Triclinic Ag2Cd2Ga2TeSe5 from first principles

Ag2Cd2Ga2TeSe5 was built from AgCdGaTe3 (Cm; itself a constructed crystal) by rearranging the Ag and Cd atoms into a pattern of space group Cc, then replacing 83.3% of the Te by Se in an ordered pattern.

We optimised the atoms and lattice with plane-wave HSE06 in VASP. For comparison we relaxed it with r2SCAN (VASP) and the machine-learned potential PET-OMat-S.

Computing times, on virtual CPUs of a shared Intel Xeon server
Method | k-points | One run
HSE06 (VASP) | 2×2×2 | 7.7 min on 16 CPUs
r2SCAN (VASP) | 5×5×4 | 3.3 min on 12 CPUs
PET-OMat-S | n/a | under 1 s on 1 CPU
One run is the wall time to compute the 12-atom cell from scratch, at fixed geometry with those k-points, plus any analysis of its bands, orbitals and charges, which differs between methods. Semilocal runs correct the energies, forces and stresses of HSE06 (VASP) for a coarse k-mesh, and a single run's time leaves them out.

Spin-orbit coupling is left out of the properties listed below, though the crystal holds Te. The HSE06 k-mesh is coarse, which can put its gap about 0.05 eV off.

The crystal is triclinic (P1). Its primitive cell in extended XYZ format, in Å:
12
Lattice="-4.3966 -2.1092 -5.4915 -7.0539 2.0973 0.0863 2.6646 4.2063 -5.5743" pbc="T T T"
Ga -4.975 4.14 -8.946
Ga -0.597 2.178 -3.459
Ag -1.756 2.088 -10.956
Ag -8.233 2.131 -7.279
Cd -4.232 2.064 -5.496
Cd -1.005 4.184 -7.318
Te -6.988 2.105 -4.8
Se 0.026 4.21 -4.779
Se -3.667 4.224 -6.921
Se -3.765 -0.062 -6.933
Se -7.337 4.189 -8.645
Se -2.975 2.13 -3.153

Method | Band gap (eV) | Formation energy (eV/atom) | Volume per atom (Å³) | Bulk modulus (GPa)
HSE06 | 1.12 | −0.591 | 27.42 | n/a
r2SCAN | 0.55 | −0.556 | 27.22 | n/a
PET-OMat-S | n/a | −0.465 | 28.22 | 44

In HSE06 the gap is direct in this ordered cell; the valence edge is mainly Se p and Ag d. Local-orbital LDA in the program GPAW disagrees on the band gap, giving 0.00 eV. PBEsol in the program VASP disagrees on the band gap, giving 0.07 eV.

At 0 K, PET-OMat-S finds no imaginary vibration at the zone centre.